Relaxed crystal structures

TiTaIr2 (P4/mmm), relaxed in r2SCAN:
{"group": "P4/mmm", "cell": {"a": 4.095, "c": 3.679}, "sites": [["Ta", "1a", 0, 0, 0], ["Ti", "1c", 0.5, 0.5, 0], ["Ir", "2e", 0, 0.5, 0.5]]}

TiTaPt2 (P4/mmm), no spin, relaxed in r2SCAN:
{"group": "P4/mmm", "cell": {"a": 3.949, "c": 4.018}, "sites": [["Ta", "1a", 0, 0, 0], ["Ti", "1c", 0.5, 0.5, 0], ["Pt", "2e", 0, 0.5, 0.5]]}

Ti5Ta2Si2N10 (P-3m1), relaxed in r2SCAN:
{"group": "P-3m1", "cell": {"a": 2.975, "c": 24.907}, "sites": [["Ti", "1a", 0, 0, 0], ["N", "2d", "1/3", "2/3", 0.0489], ["Ti", "2d", "2/3", "1/3", 0.0982], ["N", "2c", 0, 0, 0.1485], ["Ti", "2d", "1/3", "2/3", 0.1967], ["N", "2d", "2/3", "1/3", 0.2455], ["Ta", "2c", 0, 0, 0.3002], ["N", "2d", "2/3", "1/3", 0.3504], ["Si", "2d", "2/3", "1/3", 0.4202], ["N", "2d", "1/3", "2/3", 0.4389]]}

Ti5Ta2Si2N10 (P-3m1), relaxed in PBEsol:
{"group": "P-3m1", "cell": {"a": 2.965, "c": 24.729}, "sites": [["Ti", "1a", 0, 0, 0], ["N", "2d", "1/3", "2/3", 0.0489], ["Ti", "2d", "2/3", "1/3", 0.098], ["N", "2c", 0, 0, 0.1483], ["Ti", "2d", "1/3", "2/3", 0.1964], ["N", "2d", "2/3", "1/3", 0.2455], ["Ta", "2c", 0, 0, 0.2996], ["N", "2d", "2/3", "1/3", 0.3501], ["Si", "2d", "2/3", "1/3", 0.4207], ["N", "2d", "1/3", "2/3", 0.4399]]}

Ti5Ge2Ta2N10 (P-3m1), relaxed in r2SCAN:
{"group": "P-3m1", "cell": {"a": 3.018, "c": 25.097}, "sites": [["Ti", "1a", 0, 0, 0], ["N", "2d", "1/3", "2/3", 0.0482], ["Ti", "2d", "2/3", "1/3", 0.0965], ["N", "2c", 0, 0, 0.146], ["Ti", "2d", "1/3", "2/3", 0.1934], ["N", "2d", "2/3", "1/3", 0.2415], ["Ta", "2c", 0, 0, 0.2953], ["N", "2d", "2/3", "1/3", 0.3443], ["Ge", "2d", "2/3", "1/3", 0.4182], ["N", "2d", "1/3", "2/3", 0.4414]]}

Ti5Ta2Si2N10 (P-3m1), no spin, relaxed in r2SCAN:
{"group": "P-3m1", "cell": {"a": 2.988, "c": 24.767}, "sites": [["Ti", "1a", 0, 0, 0], ["N", "2d", "1/3", "2/3", 0.0495], ["Ti", "2d", "2/3", "1/3", 0.0984], ["N", "2c", 0, 0, 0.1483], ["Ta", "2d", "1/3", "2/3", 0.2027], ["N", "2d", "2/3", "1/3", 0.2561], ["Ti", "2c", 0, 0, 0.3049], ["N", "2d", "1/3", "2/3", 0.3495], ["Si", "2d", "1/3", "2/3", 0.4199], ["N", "2d", "2/3", "1/3", 0.4388]]}

Ti5Ta2Si2N10 (R-3m), relaxed in r2SCAN:
{"group": "R-3m", "cell": {"a": 2.967, "c": 75.291}, "sites": [["Ti", "3a", 0, 0, 0], ["N", "6c", 0, 0, 0.6832], ["Ti", "6c", 0, 0, 0.3654], ["N", "6c", 0, 0, 0.0495], ["Ta", "6c", 0, 0, 0.7341], ["N", "6c", 0, 0, 0.0854], ["Ti", "6c", 0, 0, 0.4357], ["N", "6c", 0, 0, 0.7836], ["Si", "6c", 0, 0, 0.8068], ["N", "6c", 0, 0, 0.1464]]}

Ti5Ta2Si2N10 (R-3m), no spin, relaxed in r2SCAN:
{"group": "R-3m", "cell": {"a": 2.973, "c": 74.924}, "sites": [["Ti", "3a", 0, 0, 0], ["N", "6c", 0, 0, 0.3496], ["Ti", "6c", 0, 0, 0.6993], ["N", "6c", 0, 0, 0.0494], ["Ti", "6c", 0, 0, 0.3988], ["N", "6c", 0, 0, 0.7484], ["Ta", "6c", 0, 0, 0.0998], ["N", "6c", 0, 0, 0.7832], ["Si", "6c", 0, 0, 0.8066], ["N", "6c", 0, 0, 0.1463]]}

Ti2TaB4 (Imm2), relaxed in r2SCAN:
{"group": "Imm2", "cell": {"a": 3.27, "b": 3.054, "c": 13.831}, "sites": [["Ti", "2b", 0, 0.5, 0], ["Ta", "2a", 0, 0, 0.1871], ["Ti", "2a", 0, 0, 0.8172], ["B", "2a", 0, 0, 0.3697], ["B", "2a", 0, 0, 0.6317], ["B", "2b", 0, 0.5, 0.4363], ["B", "2b", 0, 0.5, 0.5631]]}
